Relaxed structures from a DFT study of cyclo[C(CC)CHCHCCHCH] adsorbed on Ru(10-11)

They can include metastable forms and reference structures, such as a clean host or a free molecule. Learned potentials proposed many of the starting structures, and made any amorphous part.

A slab (C8H4Ru56), relaxed in rev-vdW-DF2 with the first 28 atoms held:
68
Lattice="9.7555 0 0 -4.8777 9.4871 0 0 0 22.5" pbc="T T F"
Ru 3.493 0 6
Ru 8.371 1.355 6
Ru 3.493 2.711 6
Ru -1.385 4.066 6
Ru 3.493 5.421 6
Ru -1.385 6.777 6
Ru 3.493 8.132 6
Ru 0.866 0 6.343
Ru 5.743 1.355 6.343
Ru 0.866 2.711 6.343
Ru 5.744 4.066 6.343
Ru 0.866 5.421 6.343
Ru 5.744 6.777 6.343
Ru 0.866 8.132 6.343
Ru 7.241 0 8.058
Ru 2.363 1.355 8.058
Ru 7.241 2.711 8.058
Ru 2.363 4.066 8.058
Ru -2.515 5.421 8.058
Ru 2.363 6.777 8.058
Ru -2.515 8.132 8.058
Ru 4.614 0 8.401
Ru -0.264 1.355 8.401
Ru 4.614 2.711 8.401
Ru -0.264 4.066 8.401
Ru 4.614 5.421 8.401
Ru -0.264 6.777 8.401
Ru 4.614 8.132 8.401
Ru 1.229 2.715 10.124
Ru 1.232 5.425 10.134
Ru 6.098 6.779 10.101
Ru 6.111 1.371 10.163
Ru 6.095 4.08 10.155
Ru 1.227 8.13 10.151
Ru -3.664 9.48 10.16
Ru 8.329 0.007 10.462
Ru 3.485 1.355 10.479
Ru -1.378 2.712 10.474
Ru 3.466 4.089 10.486
Ru -1.403 5.433 10.489
Ru 3.501 6.783 10.495
Ru -1.4 8.133 10.48
Ru 4.976 2.751 12.136
Ru 0.123 4.048 12.123
Ru 4.984 0.06 12.173
Ru 0.154 1.333 12.215
Ru 5.062 5.45 12.155
Ru 0.115 6.725 12.153
Ru 5.036 8.132 12.228
Ru 2.353 0.042 12.442
Ru 2.327 2.721 12.415
Ru 7.218 4.059 12.422
Ru 2.388 5.362 12.413
Ru 7.244 1.478 12.488
Ru 2.351 8.069 12.522
Ru -2.494 6.767 12.59
C 3.92 9.465 13.39
C -0.974 7.407 13.902
C 7.572 0.112 14.016
C -0.969 8.864 14.064
C 5.134 0.089 14.323
C 0.215 6.694 14.339
C 1.525 8.839 14.429
H -1.908 9.348 14.458
C 1.492 7.401 14.563
H 5.106 1.101 14.737
H 0.132 5.669 14.709
H 2.307 6.88 15.07

A slab (C8H4Ru56), relaxed in rev-vdW-DF2 with the first 28 atoms held:
68
Lattice="9.7555 0 0 -4.8777 9.4871 0 0 0 22.5" pbc="T T F"
Ru 3.493 0 6
Ru 8.371 1.355 6
Ru 3.493 2.711 6
Ru -1.385 4.066 6
Ru 3.493 5.421 6
Ru -1.385 6.777 6
Ru 3.493 8.132 6
Ru 0.866 0 6.343
Ru 5.743 1.355 6.343
Ru 0.866 2.711 6.343
Ru 5.744 4.066 6.343
Ru 0.866 5.421 6.343
Ru 5.744 6.777 6.343
Ru 0.866 8.132 6.343
Ru 7.241 0 8.058
Ru 2.363 1.355 8.058
Ru 7.241 2.711 8.058
Ru 2.363 4.066 8.058
Ru -2.515 5.421 8.058
Ru 2.363 6.777 8.058
Ru -2.515 8.132 8.058
Ru 4.614 0 8.401
Ru -0.264 1.355 8.401
Ru 4.614 2.711 8.401
Ru -0.264 4.066 8.401
Ru 4.614 5.421 8.401
Ru -0.264 6.777 8.401
Ru 4.614 8.132 8.401
Ru 1.225 2.707 10.149
Ru 6.08 4.078 10.095
Ru 6.099 6.773 10.141
Ru -3.646 9.485 10.114
Ru 6.096 1.361 10.156
Ru 1.227 5.43 10.157
Ru 1.242 8.148 10.18
Ru 8.364 0.046 10.463
Ru 3.468 1.363 10.482
Ru 8.333 2.722 10.465
Ru 3.466 4.07 10.465
Ru -1.391 5.453 10.494
Ru 3.445 6.789 10.486
Ru -1.393 8.13 10.497
Ru 5.001 0.034 12.148
Ru 5.031 2.723 12.127
Ru 0.087 4.069 12.149
Ru 5.018 5.411 12.139
Ru 5.005 8.14 12.137
Ru 0.136 1.349 12.206
Ru 0.121 6.815 12.229
Ru 2.318 0.014 12.408
Ru 2.412 2.676 12.422
Ru -2.58 6.797 12.438
Ru 7.261 1.303 12.513
Ru 7.159 4.08 12.541
Ru 2.421 5.338 12.515
Ru 2.424 8.171 12.533
C -1.072 2.552 13.396
C -1.091 3.836 13.934
C 1.594 7.151 14.092
C -0.161 4.896 14.237
C -0.711 6.268 14.261
C 0.178 7.392 14.305
C 1.27 4.734 14.553
C 2.129 5.876 14.576
H -1.764 6.377 14.59
H -0.196 8.383 14.586
H 1.593 3.787 14.996
H 3.099 5.842 15.076

A slab (C8H4Ru56), relaxed in rev-vdW-DF2 with the first 28 atoms held:
68
Lattice="9.7555 0 0 -4.8777 9.4871 0 0 0 22.5" pbc="T T F"
Ru 3.493 0 6
Ru 8.371 1.355 6
Ru 3.493 2.711 6
Ru -1.385 4.066 6
Ru 3.493 5.421 6
Ru -1.385 6.777 6
Ru 3.493 8.132 6
Ru 0.866 0 6.343
Ru 5.743 1.355 6.343
Ru 0.866 2.711 6.343
Ru 5.744 4.066 6.343
Ru 0.866 5.421 6.343
Ru 5.744 6.777 6.343
Ru 0.866 8.132 6.343
Ru 7.241 0 8.058
Ru 2.363 1.355 8.058
Ru 7.241 2.711 8.058
Ru 2.363 4.066 8.058
Ru -2.515 5.421 8.058
Ru 2.363 6.777 8.058
Ru -2.515 8.132 8.058
Ru 4.614 0 8.401
Ru -0.264 1.355 8.401
Ru 4.614 2.711 8.401
Ru -0.264 4.066 8.401
Ru 4.614 5.421 8.401
Ru -0.264 6.777 8.401
Ru 4.614 8.132 8.401
Ru 1.22 0.015 10.128
Ru 1.208 2.725 10.144
Ru 6.124 4.08 10.134
Ru 6.11 1.332 10.168
Ru 1.227 5.436 10.166
Ru 6.105 6.79 10.152
Ru 1.215 8.131 10.152
Ru 3.475 1.374 10.482
Ru 8.34 2.695 10.475
Ru 3.479 4.074 10.455
Ru -1.386 5.441 10.464
Ru 3.468 6.779 10.507
Ru -1.417 8.139 10.481
Ru 3.479 9.463 10.478
Ru 0.109 1.368 12.137
Ru 5 2.702 12.103
Ru 0.126 4.077 12.132
Ru 5.039 5.423 12.134
Ru 0.128 6.759 12.145
Ru 0.1 9.463 12.144
Ru 4.975 8.135 12.187
Ru 2.334 0.026 12.41
Ru 2.319 2.7 12.406
Ru -2.472 6.824 12.441
Ru 7.279 4.08 12.478
Ru 2.304 8.22 12.545
Ru 7.233 1.339 12.555
Ru 2.414 5.405 12.576
C 6.302 2.638 13.786
C 5.693 3.836 13.937
C 2.973 7.069 14.044
C 5.322 6.266 14.225
C 4.413 7.397 14.179
C 4.789 4.91 14.276
C 3.35 4.723 14.559
H 6.361 6.414 14.585
C 2.468 5.855 14.657
H 4.647 8.268 14.808
H 3.043 3.754 14.968
H 1.498 5.78 15.152

A slab (C8H4Ru56), relaxed in rev-vdW-DF2 with the first 28 atoms held:
68
Lattice="9.7555 0 0 -4.8777 9.4871 0 0 0 22.5" pbc="T T F"
Ru 3.493 0 6
Ru 8.371 1.355 6
Ru 3.493 2.711 6
Ru -1.385 4.066 6
Ru 3.493 5.421 6
Ru -1.385 6.777 6
Ru 3.493 8.132 6
Ru 0.866 0 6.343
Ru 5.743 1.355 6.343
Ru 0.866 2.711 6.343
Ru 5.744 4.066 6.343
Ru 0.866 5.421 6.343
Ru 5.744 6.777 6.343
Ru 0.866 8.132 6.343
Ru 7.241 0 8.058
Ru 2.363 1.355 8.058
Ru 7.241 2.711 8.058
Ru 2.363 4.066 8.058
Ru -2.515 5.421 8.058
Ru 2.363 6.777 8.058
Ru -2.515 8.132 8.058
Ru 4.614 0 8.401
Ru -0.264 1.355 8.401
Ru 4.614 2.711 8.401
Ru -0.264 4.066 8.401
Ru 4.614 5.421 8.401
Ru -0.264 6.777 8.401
Ru 4.614 8.132 8.401
Ru 6.109 1.34 10.136
Ru 1.205 2.721 10.079
Ru 6.108 4.085 10.137
Ru 1.224 0.001 10.153
Ru 1.227 5.428 10.162
Ru 6.103 6.788 10.152
Ru 1.232 8.141 10.152
Ru 3.465 1.363 10.458
Ru 8.333 2.715 10.454
Ru 3.486 4.087 10.478
Ru -1.409 5.434 10.462
Ru 3.468 6.779 10.496
Ru -1.39 8.165 10.506
Ru 3.472 9.471 10.492
Ru 0.125 1.35 12.113
Ru 0.088 4.056 12.108
Ru 0.117 6.787 12.13
Ru 5.011 0.04 12.226
Ru 5.032 2.727 12.162
Ru 5.022 5.433 12.233
Ru 5.057 8.164 12.16
Ru 7.268 1.372 12.423
Ru 2.288 2.691 12.425
Ru 7.277 4.063 12.433
Ru -2.472 6.79 12.421
Ru 2.387 0.002 12.531
Ru 2.368 8.221 12.543
Ru 2.299 5.368 12.586
C 3.718 1.44 13.438
C 3.885 2.761 13.868
C 3.021 6.863 13.963
C 4.443 6.488 14.139
C 3.633 4.122 14.34
C 4.758 5.087 14.332
C 2.039 6.024 14.634
H 5.133 7.235 14.563
C 2.328 4.623 14.718
H 5.673 4.785 14.852
H 1.073 6.402 14.976
H 1.559 3.922 15.056
